Relaxed point defects in Cu2ZnGeSe4 (I-42m)

Each is one defect in a periodic cell, named by the atoms that it adds and removes. Nearby atoms may have rearranged, and its site needn't be the most stable one. Unless it was free, the lattice is the bulk crystal's, which may come from another functional.

Cu in place of one Se atom (Cu13Ge6Se23Zn6, charge +1), relaxed in r2SCAN+rVV10:
48
Lattice="2.7756 -8.3267 -5.5715 2.7756 8.3267 -5.5715 8.3267 -2.7756 5.5715" pbc="T T T"
Cu 5.519 -2.857 -8.377
Cu 8.444 -0.175 -8.155
Cu 5.424 2.902 -8.166
Se 4.189 1.286 -7.067
Se 4.2 -4.245 -6.979
Se 6.839 -1.397 -7.023
Zn 2.816 -2.764 -5.631
Zn 8.291 -2.844 -5.585
Ge 11.086 -0.036 -5.56
Zn 8.315 2.779 -5.563
Ge 5.553 0.007 -5.544
Ge 5.388 -5.708 -5.439
Se 6.869 -4.242 -4.152
Se 4.188 4.18 -4.168
Se 12.497 -4.189 -4.121
Se 4.18 -1.354 -4.141
Se 9.7 -1.393 -4.147
Se 6.916 1.375 -4.12
Cu 4.128 -6.99 -3.91
Cu 5.599 -2.751 -2.852
Cu 8.343 -5.537 -2.847
Cu 11.055 -2.828 -2.825
Cu 8.344 0.003 -2.792
Cu 2.823 0.06 -2.782
Cu 5.552 2.809 -2.798
Se 1.437 -1.37 -1.468
Se 6.966 -1.403 -1.461
Se 9.705 1.447 -1.485
Se 6.986 4.15 -1.463
Se 9.699 -9.683 -1.442
Se 6.996 -6.939 -1.447
Se 4.183 -4.075 -1.45
Se 9.659 -4.145 -1.444
Se 4.111 1.495 -1.415
Zn 11.103 0.008 -0.06
Zn 5.569 0.08 -0.079
Ge 2.755 -2.753 -0.011
Ge 8.332 -2.742 -0.01
Ge 8.35 2.794 -0.029
Zn 11.086 5.53 -0.019
Se 9.747 -6.985 1.395
Se 6.974 -4.124 1.43
Se 9.721 -1.388 1.418
Se 4.135 -1.332 1.375
Se 6.997 1.428 1.411
Cu 8.383 -5.543 2.735
Cu 5.537 -2.726 2.729
Cu 8.337 0.007 2.769

Cu in place of one Se atom (Cu13Ge6Se23Zn6, charge -1), loosely relaxed in r2SCAN+rVV10:
48
Lattice="2.7756 -8.3267 -5.5715 2.7756 8.3267 -5.5715 8.3267 -2.7756 5.5715" pbc="T T T"
Cu 5.531 -2.786 -8.441
Cu 8.283 -0.098 -8.19
Cu 5.459 2.724 -8.17
Se 4.203 -4.174 -7.074
Se 6.838 -1.44 -6.961
Se 4.089 1.28 -6.964
Zn 2.832 -2.804 -5.615
Zn 8.337 -2.815 -5.578
Ge 5.43 -5.679 -5.55
Ge 5.535 -0.012 -5.54
Zn 2.886 -8.2 -5.38
Se 6.924 -4.193 -4.196
Se 12.484 -4.158 -4.168
Se 6.954 1.362 -4.159
Se 4.198 4.201 -4.165
Se 4.175 -1.376 -4.118
Se 9.733 -1.389 -4.136
Cu 4.232 -6.867 -3.929
Cu 8.31 -5.554 -2.872
Cu 5.574 -2.807 -2.85
Cu 5.609 2.825 -2.863
Cu 11.045 -2.866 -2.803
Cu 2.791 0.019 -2.777
Cu 8.343 -0.017 -2.788
Se 6.971 -6.975 -1.495
Se 4.146 -4.152 -1.494
Se 6.943 -1.43 -1.457
Se 9.696 1.435 -1.466
Se 4.186 1.48 -1.528
Se 6.995 4.174 -1.489
Se 9.738 -9.709 -1.391
Se 9.644 -4.193 -1.426
Se 1.384 -1.329 -1.409
Zn 5.551 -5.565 -0.061
Zn 5.528 0.065 -0.084
Ge 8.354 -8.33 0.018
Ge 8.323 -2.763 -0.009
Ge 2.773 -2.727 -0.028
Zn 11.071 0.016 0.008
Ge 8.328 2.802 -0.016
Se 6.954 -4.146 1.426
Se 4.1 -1.291 1.419
Se 6.957 1.399 1.405
Se 9.801 -6.996 1.477
Se 9.68 -1.406 1.451
Cu 5.56 -2.698 2.71
Cu 8.377 -5.546 2.753
Cu 8.296 0.002 2.784

Cu in place of one Se atom (Cu13Ge6Se23Zn6, charge -3), relaxed in r2SCAN+rVV10:
48
Lattice="2.7756 -8.3267 -5.5715 2.7756 8.3267 -5.5715 8.3267 -2.7756 5.5715" pbc="T T T"
Cu 5.258 2.443 -8.553
Cu 5.462 -2.836 -8.457
Cu 8.19 -0.36 -8.432
Se 4.201 -4.24 -7.009
Se 6.776 -1.464 -6.97
Se 4.029 1.269 -6.937
Zn 2.815 -2.853 -5.562
Zn 8.483 -2.67 -5.638
Ge 5.504 -0.01 -5.535
Ge 5.545 -5.628 -5.439
Zn 3.15 -7.783 -4.675
Se 7.092 -4.039 -4.288
Se 12.484 -4.137 -4.169
Se 9.819 -1.288 -4.189
Se 4.195 4.217 -4.201
Se 4.148 -1.378 -4.077
Se 6.93 1.365 -4.148
Cu 4.738 -6.445 -3.389
Cu 8.264 -5.564 -2.898
Cu 5.557 -2.888 -2.875
Cu 11.009 -2.875 -2.822
Cu 8.344 -0.025 -2.798
Cu 5.569 2.835 -2.845
Cu 2.701 -0.03 -2.715
Se 6.647 -6.899 -1.768
Se 4.16 -4.49 -1.779
Se 6.929 -1.463 -1.489
Se 9.68 1.442 -1.458
Se 4.163 1.46 -1.504
Se 7.026 4.163 -1.515
Se 9.636 -4.239 -1.439
Se 9.946 -9.879 -1.248
Se 1.178 -1.086 -1.227
Ge 8.375 -8.282 -0.261
Ge 2.722 -2.752 -0.315
Zn 5.509 -5.563 -0.091
Zn 5.503 0.022 -0.067
Ge 8.314 -2.798 -0.039
Zn 11.054 0.048 0.044
Ge 8.328 2.805 0.026
Se 4.163 -1.461 1.35
Se 6.938 -4.178 1.374
Se 9.66 -1.425 1.416
Se 6.937 1.349 1.437
Se 9.679 -6.935 1.47
Cu 5.691 -2.681 2.805
Cu 8.263 -0.064 2.836
Cu 8.387 -5.42 2.873

Cu in place of one Se atom (Cu13Ge6Se23Zn6, charge -2, atomic moments summing to 0.7 μB), relaxed in r2SCAN+rVV10:
48
Lattice="2.7756 -8.3267 -5.5715 2.7756 8.3267 -5.5715 8.3267 -2.7756 5.5715" pbc="T T T"
Cu 5.477 -2.845 -8.465
Cu 5.278 2.478 -8.547
Cu 8.23 -0.344 -8.385
Se 4.19 -4.231 -7.03
Se 6.779 -1.465 -6.983
Se 4.049 1.254 -6.979
Zn 2.794 -2.833 -5.584
Zn 8.443 -2.714 -5.627
Ge 5.498 -5.645 -5.51
Ge 5.502 -0.015 -5.539
Zn 3.17 -7.781 -4.819
Se 7.007 -4.099 -4.29
Se 9.777 -1.319 -4.174
Se 4.203 4.214 -4.208
Se 12.496 -4.126 -4.144
Se 4.133 -1.377 -4.093
Se 6.926 1.353 -4.145
Cu 4.749 -6.453 -3.423
Cu 8.249 -5.572 -2.902
Cu 5.531 -2.877 -2.871
Cu 5.574 2.834 -2.859
Cu 10.987 -2.885 -2.818
Cu 8.334 -0.026 -2.786
Cu 2.715 -0.01 -2.712
Se 6.683 -6.92 -1.719
Se 4.16 -4.482 -1.749
Se 6.913 -1.461 -1.49
Se 9.685 1.445 -1.463
Se 4.171 1.469 -1.49
Se 7.021 4.148 -1.492
Se 9.607 -4.23 -1.444
Se 9.932 -9.847 -1.243
Se 1.208 -1.083 -1.222
Ge 2.759 -2.742 -0.281
Ge 8.348 -8.294 -0.208
Zn 5.52 -5.567 -0.069
Ge 8.3 -2.784 -0.034
Zn 5.533 0.035 -0.042
Zn 11.067 0.038 0.019
Ge 8.359 2.817 0.02
Se 6.948 -4.174 1.391
Se 4.191 -1.442 1.382
Se 9.67 -1.421 1.407
Se 6.97 1.391 1.432
Se 9.676 -6.931 1.464
Cu 5.684 -2.709 2.828
Cu 8.262 -0.067 2.82
Cu 8.39 -5.414 2.885

Cu in place of one Ge atom (Cu13Ge5Se24Zn6, charge -3), relaxed in r2SCAN+rVV10:
48
Lattice="2.7756 -8.3267 -5.5715 2.7756 8.3267 -5.5715 8.3267 -2.7756 5.5715" pbc="T T T"
Zn 5.546 -0.015 -11.094
Cu 5.6 -2.774 -8.336
Cu 8.312 -0.041 -8.349
Cu 5.512 2.784 -8.329
Se 4.18 -4.181 -7.009
Se 6.885 -1.338 -7.006
Se 4.192 1.353 -7.017
Zn 8.263 -2.707 -5.682
Zn 2.854 2.721 -5.657
Ge 5.543 -5.542 -5.558
Cu 5.535 0.018 -5.577
Ge 11.065 0.008 -5.552
Ge 5.553 5.521 -5.561
Zn 2.841 -2.701 -5.494
Zn 8.256 2.695 -5.494
Se 4.175 -6.912 -4.094
Se 6.936 -4.169 -4.135
Se 12.466 -4.183 -4.071
Se 9.705 -1.385 -4.149
Se 4.206 -1.347 -4.129
Se 6.898 1.337 -4.134
Se 4.184 4.162 -4.134
Cu 8.337 -5.55 -2.79
Cu 5.519 -2.776 -2.807
Cu 11.092 -2.731 -2.764
Cu 2.785 -0.044 -2.797
Cu 8.329 0.028 -2.823
Cu 5.571 2.751 -2.823
Cu 11.093 2.758 -2.781
Cu 8.336 5.534 -2.79
Se 6.952 -6.963 -1.455
Se 6.982 -1.425 -1.477
Se 4.123 1.423 -1.461
Se 9.681 -9.694 -1.415
Se 4.146 -4.154 -1.421
Se 9.689 -4.131 -1.429
Se 1.398 -1.423 -1.409
Se 9.681 1.408 -1.41
Se 6.956 4.125 -1.43
Zn 5.554 -0.009 -0.066
Ge 8.344 -2.75 0.011
Ge 8.343 2.802 0.004
Se 9.699 -6.946 1.409
Se 6.969 -4.149 1.423
Se 4.165 -1.403 1.417
Se 6.955 1.399 1.418
Se 9.725 -1.389 1.458
Cu 8.32 -0.007 2.787

Cu in place of one Ge atom (Cu13Ge5Se24Zn6, charge -2, atomic moments summing to 0.9 μB), relaxed in r2SCAN+rVV10:
48
Lattice="2.7756 -8.3267 -5.5715 2.7756 8.3267 -5.5715 8.3267 -2.7756 5.5715" pbc="T T T"
Zn 5.548 -0.005 -11.103
Cu 8.32 -0.04 -8.36
Cu 5.507 2.766 -8.35
Cu 5.607 -2.774 -8.341
Se 4.179 -4.179 -7.01
Se 6.876 -1.315 -7.027
Se 4.212 1.319 -7.028
Zn 8.25 -2.692 -5.655
Ge 5.546 -5.532 -5.566
Ge 11.08 0.017 -5.564
Zn 2.855 2.697 -5.647
Ge 5.551 5.53 -5.556
Zn 2.825 -2.705 -5.499
Cu 5.555 0.017 -5.549
Zn 8.269 2.71 -5.507
Se 9.712 -1.372 -4.152
Se 4.191 -6.906 -4.107
Se 6.926 -4.164 -4.135
Se 12.463 -4.196 -4.089
Se 4.194 -1.349 -4.133
Se 6.92 1.343 -4.126
Se 4.188 4.151 -4.126
Cu 8.335 -5.543 -2.792
Cu 5.5 -2.782 -2.796
Cu 11.096 -2.732 -2.784
Cu 2.774 -0.051 -2.781
Cu 8.342 0.024 -2.808
Cu 5.584 2.754 -2.809
Cu 11.084 2.758 -2.785
Cu 8.337 5.534 -2.788
Se 6.955 -6.964 -1.452
Se 6.973 -1.43 -1.474
Se 4.118 1.424 -1.459
Se 9.681 -9.689 -1.42
Se 4.12 -4.158 -1.416
Se 9.685 -4.125 -1.433
Se 1.39 -1.435 -1.404
Se 9.692 1.404 -1.402
Se 6.952 4.14 -1.424
Zn 5.553 -0.007 -0.06
Ge 8.341 -2.752 0.006
Ge 8.334 2.792 0.005
Se 9.694 -6.949 1.42
Se 6.97 -4.141 1.424
Se 4.168 -1.405 1.423
Se 6.953 1.401 1.421
Se 9.722 -1.4 1.455
Cu 8.327 -0.004 2.783

Zn in place of one Se atom (Cu12Ge6Se23Zn7, charge +2), relaxed in r2SCAN+rVV10:
48
Lattice="2.7756 -8.3267 -5.5715 2.7756 8.3267 -5.5715 8.3267 -2.7756 5.5715" pbc="T T T"
Cu 5.528 -2.833 -8.415
Cu 8.434 -0.204 -8.142
Cu 5.405 2.889 -8.144
Se 4.211 -4.204 -6.993
Se 6.827 -1.42 -7.003
Se 4.171 1.28 -7.041
Zn 8.324 -2.801 -5.571
Zn 2.82 -2.743 -5.61
Ge 11.091 -0.038 -5.557
Zn 8.317 2.777 -5.563
Ge 5.511 -5.598 -5.513
Ge 5.543 -0.002 -5.531
Se 4.185 4.184 -4.185
Se 6.917 -4.197 -4.128
Se 12.436 -4.211 -4.11
Se 4.186 -1.355 -4.115
Se 9.718 -1.381 -4.131
Se 6.932 1.352 -4.133
Zn 4.073 -7.048 -3.929
Cu 5.606 2.835 -2.856
Cu 8.336 -5.547 -2.819
Cu 5.606 -2.751 -2.825
Cu 11.042 -2.819 -2.791
Cu 8.349 -0.001 -2.782
Cu 2.84 0.083 -2.77
Se 9.704 -9.681 -1.457
Se 4.177 -4.083 -1.45
Se 1.439 -1.36 -1.486
Se 6.976 -1.401 -1.452
Se 9.707 1.447 -1.489
Se 4.167 1.523 -1.452
Se 6.977 4.158 -1.452
Se 6.984 -6.954 -1.445
Se 9.656 -4.15 -1.427
Zn 5.576 0.073 -0.082
Zn 10.965 5.404 -0.086
Ge 2.75 -2.75 -0.023
Ge 8.328 -2.745 0.004
Zn 11.079 0 -0.049
Ge 8.323 2.761 -0.035
Se 9.763 -6.995 1.395
Se 6.969 -4.127 1.436
Se 9.715 -1.393 1.429
Se 4.122 -1.322 1.364
Se 6.978 1.416 1.424
Cu 8.388 -5.547 2.724
Cu 5.524 -2.723 2.726
Cu 8.356 0.027 2.783

Zn in place of one Se atom (Cu12Ge6Se23Zn7, charge -2), relaxed in r2SCAN+rVV10:
48
Lattice="2.7756 -8.3267 -5.5715 2.7756 8.3267 -5.5715 8.3267 -2.7756 5.5715" pbc="T T T"
Zn 5.688 0.21 -10.714
Cu 5.485 -2.861 -8.461
Cu 5.242 2.704 -8.258
Cu 8.336 -0.334 -8.244
Se 4.221 -4.235 -6.997
Se 6.775 -1.461 -6.979
Se 4.027 1.244 -6.946
Zn 2.848 -2.801 -5.585
Zn 8.476 -2.666 -5.636
Ge 5.53 0.001 -5.528
Ge 5.592 -5.564 -5.425
Se 7.112 -4.04 -4.249
Se 9.815 -1.276 -4.18
Se 4.21 4.213 -4.2
Se 12.426 -4.201 -4.137
Se 4.176 -1.36 -4.078
Se 6.942 1.371 -4.136
Zn 4.345 -6.797 -3.697
Cu 8.288 -5.562 -2.866
Cu 5.58 -2.863 -2.876
Cu 10.983 -2.862 -2.836
Cu 8.338 -0.025 -2.786
Cu 5.565 2.824 -2.842
Cu 2.75 0.009 -2.731
Se 6.76 -6.925 -1.661
Se 4.211 -4.416 -1.703
Se 6.934 -1.452 -1.473
Se 9.677 1.44 -1.459
Se 4.162 1.481 -1.473
Se 7.012 4.161 -1.511
Se 9.637 -4.211 -1.422
Se 9.838 -9.8 -1.337
Se 1.245 -1.196 -1.338
Ge 8.387 -8.235 -0.166
Ge 2.794 -2.755 -0.24
Zn 5.54 -5.58 -0.064
Zn 5.537 0.047 -0.06
Ge 8.315 -2.779 -0.016
Zn 11.06 0.047 0.04
Ge 8.306 2.791 -0.008
Se 6.931 -4.161 1.386
Se 4.174 -1.396 1.383
Se 9.676 -1.414 1.432
Se 6.961 1.379 1.431
Se 9.73 -6.894 1.472
Cu 8.356 -5.463 2.82
Cu 5.634 -2.694 2.771
Cu 8.297 -0.025 2.82

Zn in place of one Ge atom (Cu12Ge5Se24Zn7, charge -2), loosely relaxed in r2SCAN+rVV10:
48
Lattice="2.7756 -8.3267 -5.5715 2.7756 8.3267 -5.5715 8.3267 -2.7756 5.5715" pbc="T T T"
Zn 5.549 -0.006 -11.107
Cu 5.573 -2.79 -8.355
Cu 8.324 -0.029 -8.367
Cu 5.53 2.783 -8.339
Se 4.176 -4.192 -7.011
Se 6.914 -1.372 -7.036
Se 4.166 1.37 -7.026
Ge 5.545 -5.542 -5.564
Zn 8.278 -2.721 -5.642
Zn 5.548 0.003 -5.572
Ge 11.075 0.012 -5.557
Zn 2.835 2.747 -5.622
Ge 5.554 5.532 -5.56
Zn 2.797 -2.728 -5.529
Zn 8.282 2.728 -5.519
Se 4.185 -6.907 -4.106
Se 6.932 -4.18 -4.134
Se 12.468 -4.188 -4.093
Se 4.166 -1.385 -4.117
Se 9.72 -1.374 -4.148
Se 6.936 1.369 -4.111
Se 4.194 4.168 -4.129
Cu 8.335 -5.558 -2.791
Cu 5.534 -2.784 -2.799
Cu 11.09 -2.757 -2.785
Cu 2.77 -0.033 -2.786
Cu 8.345 0.012 -2.796
Cu 5.569 2.766 -2.795
Cu 11.093 2.765 -2.782
Cu 8.334 5.539 -2.788
Se 6.956 -6.967 -1.451
Se 6.982 -1.428 -1.47
Se 4.117 1.425 -1.458
Se 9.675 -9.689 -1.416
Se 4.14 -4.146 -1.423
Se 9.674 -4.124 -1.44
Se 1.398 -1.426 -1.409
Se 9.686 1.418 -1.409
Se 6.963 4.138 -1.422
Zn 5.555 -0.005 -0.059
Ge 8.339 -2.752 0.01
Ge 8.337 2.797 0.006
Se 9.69 -6.953 1.423
Se 6.974 -4.138 1.429
Se 4.17 -1.405 1.418
Se 6.958 1.4 1.42
Se 9.712 -1.394 1.453
Cu 8.313 -0.011 2.787

Zn in place of one Ge atom (Cu12Ge5Se24Zn7, charge -1, atomic moments summing to 0.9 μB), loosely relaxed in r2SCAN+rVV10:
48
Lattice="2.7756 -8.3267 -5.5715 2.7756 8.3267 -5.5715 8.3267 -2.7756 5.5715" pbc="T T T"
Zn 5.557 0.004 -11.113
Cu 5.587 -2.786 -8.356
Cu 8.324 -0.031 -8.368
Cu 5.53 2.774 -8.354
Se 4.178 -4.194 -7.014
Se 6.915 -1.367 -7.037
Se 4.168 1.372 -7.033
Ge 5.545 -5.535 -5.563
Zn 8.271 -2.729 -5.635
Zn 5.539 0.002 -5.565
Ge 11.084 0.021 -5.567
Zn 2.823 2.736 -5.62
Ge 5.564 5.541 -5.562
Zn 2.79 -2.737 -5.534
Zn 8.297 2.74 -5.521
Se 9.714 -1.371 -4.151
Se 4.194 -6.906 -4.107
Se 6.923 -4.172 -4.129
Se 12.468 -4.194 -4.1
Se 4.16 -1.388 -4.126
Se 6.936 1.375 -4.112
Se 4.194 4.157 -4.129
Cu 8.332 -5.551 -2.792
Cu 5.521 -2.779 -2.791
Cu 11.097 -2.749 -2.795
Cu 2.771 -0.039 -2.779
Cu 8.346 0.02 -2.801
Cu 5.577 2.775 -2.79
Cu 11.092 2.765 -2.789
Se 6.98 -1.429 -1.468
Se 4.116 1.426 -1.453
Se 9.674 -9.691 -1.414
Se 6.953 -6.968 -1.449
Se 4.13 -4.156 -1.418
Se 9.675 -4.122 -1.443
Se 1.394 -1.435 -1.404
Se 9.687 1.421 -1.409
Se 6.971 4.141 -1.418
Zn 5.554 -0.007 -0.056
Ge 8.341 -2.755 0.008
Ge 8.326 2.782 0.013
Se 9.689 -6.955 1.427
Se 6.976 -4.132 1.433
Se 4.17 -1.404 1.425
Se 6.95 1.394 1.428
Se 9.715 -1.403 1.452
Cu 5.559 -2.785 2.782
Cu 8.319 -0.014 2.786

Ge in place of one Se atom (Cu12Ge7Se23Zn6, charge -2), relaxed in r2SCAN+rVV10:
48
Lattice="2.7756 -8.3267 -5.5715 2.7756 8.3267 -5.5715 8.3267 -2.7756 5.5715" pbc="T T T"
Cu 5.555 -2.773 -8.385
Cu 5.46 2.784 -8.41
Se 4.221 -4.186 -7.014
Se 6.922 -1.38 -7.009
Se 4.143 1.348 -6.999
Zn 2.824 -2.789 -5.601
Zn 8.358 -2.755 -5.556
Ge 5.563 0.005 -5.593
Zn 2.882 -8.215 -5.482
Zn 2.773 2.779 -5.547
Ge 5.423 -5.649 -5.408
Se 6.962 -4.159 -4.18
Se 12.477 -4.188 -4.169
Se 9.781 -1.329 -4.15
Se 6.941 1.383 -4.167
Se 4.207 4.206 -4.152
Se 4.201 -1.346 -4.132
Ge 4.14 -6.956 -3.887
Cu 5.569 -8.415 -2.881
Cu 8.289 -5.564 -2.792
Cu 5.55 -2.821 -2.815
Cu 11.095 -2.807 -2.818
Cu 2.796 0.014 -2.759
Cu 8.326 -0.009 -2.808
Cu 5.55 2.772 -2.819
Cu 11.039 2.801 -2.752
Cu 8.39 5.493 -2.757
Se 6.91 -7.036 -1.528
Se 4.073 -4.179 -1.522
Se 9.675 -4.149 -1.451
Se 6.945 -1.42 -1.457
Se 9.7 -9.697 -1.423
Se 1.385 -1.392 -1.447
Se 9.658 1.408 -1.419
Se 4.128 1.469 -1.423
Se 6.968 4.123 -1.447
Zn 5.542 -5.564 -0.133
Ge 8.372 -8.249 -0.026
Ge 8.324 -2.767 -0.018
Ge 2.821 -2.727 -0.034
Zn 5.517 0.038 -0.021
Ge 8.306 2.778 0.032
Se 6.941 -4.173 1.364
Se 6.952 1.396 1.448
Se 9.693 -6.858 1.473
Se 4.246 -1.44 1.472
Se 9.68 -1.414 1.455
Cu 8.324 0.006 2.814

Ge in place of one Se atom (Cu12Ge7Se23Zn6, charge -1, atomic moments summing to 0.7 μB), relaxed in r2SCAN+rVV10:
48
Lattice="2.7756 -8.3267 -5.5715 2.7756 8.3267 -5.5715 8.3267 -2.7756 5.5715" pbc="T T T"
Cu 5.53 -2.78 -8.404
Cu 8.334 -0.055 -8.307
Cu 5.491 2.76 -8.286
Se 4.218 -4.202 -7.023
Se 6.879 -1.391 -6.996
Se 4.131 1.316 -6.988
Zn 2.832 -2.779 -5.617
Zn 8.361 -2.764 -5.572
Ge 5.553 0.003 -5.562
Zn 2.86 -8.23 -5.51
Ge 5.462 -5.627 -5.464
Se 6.958 -4.16 -4.186
Se 12.467 -4.19 -4.188
Se 4.196 4.201 -4.151
Se 4.193 -1.357 -4.124
Se 9.771 -1.342 -4.147
Se 6.934 1.375 -4.142
Ge 4.14 -6.964 -3.942
Cu 8.306 -5.551 -2.821
Cu 5.558 -2.816 -2.824
Cu 11.085 -2.826 -2.824
Cu 2.788 0.006 -2.766
Cu 8.332 -0.012 -2.798
Cu 5.547 2.78 -2.813
Se 6.97 -6.983 -1.46
Se 4.113 -4.134 -1.459
Se 1.384 -1.408 -1.463
Se 6.953 -1.431 -1.457
Se 6.969 4.137 -1.467
Se 9.685 -9.7 -1.45
Se 9.671 -4.152 -1.443
Se 9.673 1.421 -1.446
Se 4.126 1.46 -1.443
Zn 5.547 -5.555 -0.057
Zn 5.538 0.044 -0.05
Ge 8.374 -8.303 -0.013
Ge 8.333 -2.761 -0.009
Ge 2.773 -2.728 -0.021
Zn 11.083 0.013 0.01
Ge 8.307 2.783 0
Se 6.958 -4.15 1.413
Se 4.16 -1.368 1.441
Se 6.956 1.401 1.428
Se 9.756 -6.946 1.452
Se 9.691 -1.409 1.453
Cu 8.328 -5.567 2.756
Cu 5.558 -2.772 2.755
Cu 8.316 0.006 2.795

Ge in place of one Cu atom (Cu11Ge7Se24Zn6, charge +3), loosely relaxed in r2SCAN+rVV10:
48
Lattice="2.7756 -8.3267 -5.5715 2.7756 8.3267 -5.5715 8.3267 -2.7756 5.5715" pbc="T T T"
Cu 5.551 -2.803 -8.357
Cu 8.341 -0.006 -8.293
Ge 5.548 2.778 -8.337
Se 4.168 -4.213 -7.04
Se 6.908 -1.389 -7.011
Se 4.127 1.321 -7.018
Ge 5.608 -5.45 -5.609
Zn 8.352 -2.802 -5.583
Zn 2.885 -2.712 -5.628
Ge 11.063 -0.114 -5.612
Ge 5.655 -0.024 -5.525
Zn 8.416 2.69 -5.528
Ge 5.456 5.619 -5.494
Se 4.204 -6.95 -4.127
Se 6.956 -4.185 -4.103
Se 12.468 -4.221 -4.125
Se 9.696 -1.359 -4.108
Se 4.201 -1.319 -4.129
Se 6.926 1.397 -4.101
Se 4.177 4.157 -4.118
Cu 8.387 -5.544 -2.798
Cu 5.55 -2.782 -2.846
Cu 11.074 -2.798 -2.848
Cu 2.783 0.013 -2.787
Cu 8.281 -0.014 -2.759
Cu 5.531 2.76 -2.751
Cu 11.091 2.778 -2.756
Se 9.702 -9.695 -1.476
Se 1.413 -1.392 -1.457
Se 9.63 1.435 -1.458
Se 6.962 4.133 -1.457
Se 7.034 -6.97 -1.449
Se 4.179 -4.091 -1.418
Se 9.703 -4.129 -1.43
Se 6.927 -1.448 -1.438
Se 4.104 1.414 -1.417
Ge 8.329 -2.763 -0.003
Zn 5.552 0.011 0.005
Zn 10.998 0.099 0.021
Ge 8.289 2.787 0
Zn 11.002 5.48 -0.049
Se 9.688 -6.923 1.432
Se 6.978 -4.143 1.436
Se 9.714 -1.423 1.428
Se 6.968 1.398 1.432
Se 4.14 -1.406 1.453
Cu 8.332 -0.024 2.734
Cu 5.557 -2.789 2.774

Ge in place of one Cu atom (Cu11Ge7Se24Zn6, charge +1), relaxed in r2SCAN+rVV10:
48
Lattice="2.7756 -8.3267 -5.5715 2.7756 8.3267 -5.5715 8.3267 -2.7756 5.5715" pbc="T T T"
Cu 5.56 -2.778 -8.363
Ge 5.395 2.731 -8.407
Cu 8.293 -0.042 -8.331
Se 4.194 -4.21 -7.058
Se 6.889 -1.37 -6.984
Se 4.026 1.183 -6.738
Ge 5.64 -5.51 -5.659
Zn 2.842 -2.677 -5.707
Zn 8.368 -2.748 -5.561
Ge 5.584 -0.072 -5.45
Zn 8.359 2.721 -5.521
Ge 5.523 5.587 -5.521
Se 4.329 -6.979 -4.283
Se 6.969 -4.199 -4.151
Se 12.51 -4.173 -4.137
Se 4.199 -1.453 -4.074
Se 9.772 -1.323 -4.123
Se 6.948 1.344 -4.082
Se 4.211 4.185 -4.093
Cu 8.342 -5.577 -2.801
Cu 5.603 -2.847 -2.795
Cu 11.115 -2.777 -2.843
Cu 2.807 -0.029 -2.798
Cu 5.594 2.777 -2.784
Cu 8.345 -0.027 -2.747
Cu 11.039 2.803 -2.73
Se 9.67 -9.665 -1.45
Se 6.92 -6.954 -1.497
Se 9.656 -4.098 -1.507
Se 1.426 -1.433 -1.46
Se 4.177 1.399 -1.49
Se 6.966 -1.441 -1.435
Se 9.676 1.409 -1.403
Se 6.978 4.15 -1.436
Se 4.192 -4.094 -1.336
Ge 8.277 -8.301 -0.068
Ge 8.323 -2.784 0.005
Zn 5.566 -0.006 -0.011
Ge 8.326 2.803 0.012
Zn 11.017 0.044 0.126
Se 9.545 -6.714 1.218
Se 4.143 -1.393 1.448
Se 6.977 1.409 1.43
Se 6.936 -4.12 1.451
Se 9.665 -1.456 1.498
Cu 5.54 -2.757 2.785
Cu 8.306 -0.01 2.769
Zn 8.312 -2.79 5.509

Ge in place of one Cu atom (Cu11Ge7Se24Zn6, charge +2, atomic moments summing to 0.7 μB), relaxed in r2SCAN+rVV10:
48
Lattice="2.7756 -8.3267 -5.5715 2.7756 8.3267 -5.5715 8.3267 -2.7756 5.5715" pbc="T T T"
Cu 5.552 -2.789 -8.361
Cu 8.326 -0.019 -8.308
Ge 5.527 2.768 -8.347
Se 4.182 -4.212 -7.046
Se 6.893 -1.372 -7.006
Se 4.069 1.252 -6.904
Zn 2.848 -2.714 -5.657
Ge 5.618 -5.489 -5.634
Zn 8.342 -2.775 -5.576
Ge 11.055 -0.053 -5.625
Ge 5.612 -0.037 -5.503
Zn 8.402 2.71 -5.505
Ge 5.494 5.615 -5.499
Se 4.273 -6.996 -4.23
Se 6.949 -4.193 -4.127
Se 12.48 -4.201 -4.133
Se 4.194 -1.378 -4.117
Se 9.723 -1.346 -4.122
Se 6.933 1.371 -4.097
Se 4.193 4.178 -4.108
Cu 11.076 -2.799 -2.851
Cu 8.353 -5.563 -2.803
Cu 5.569 -2.801 -2.828
Cu 2.795 -0.007 -2.792
Cu 8.315 -0.014 -2.758
Cu 5.562 2.775 -2.775
Cu 11.069 2.783 -2.74
Se 9.683 -9.677 -1.47
Se 6.977 -6.96 -1.461
Se 9.673 -4.128 -1.46
Se 1.421 -1.413 -1.459
Se 4.144 1.41 -1.458
Se 6.951 -1.436 -1.442
Se 9.654 1.419 -1.424
Se 6.963 4.146 -1.446
Se 4.223 -4.054 -1.33
Zn 11.026 5.499 -0.066
Ge 8.328 -2.767 -0.002
Zn 5.557 0.002 -0.003
Ge 8.3 2.795 0.003
Zn 11.022 0.064 0.069
Se 9.613 -6.851 1.345
Se 6.967 1.405 1.431
Se 6.975 -4.129 1.452
Se 4.149 -1.397 1.461
Se 9.695 -1.436 1.46
Cu 8.323 -0.013 2.748
Cu 5.553 -2.782 2.779
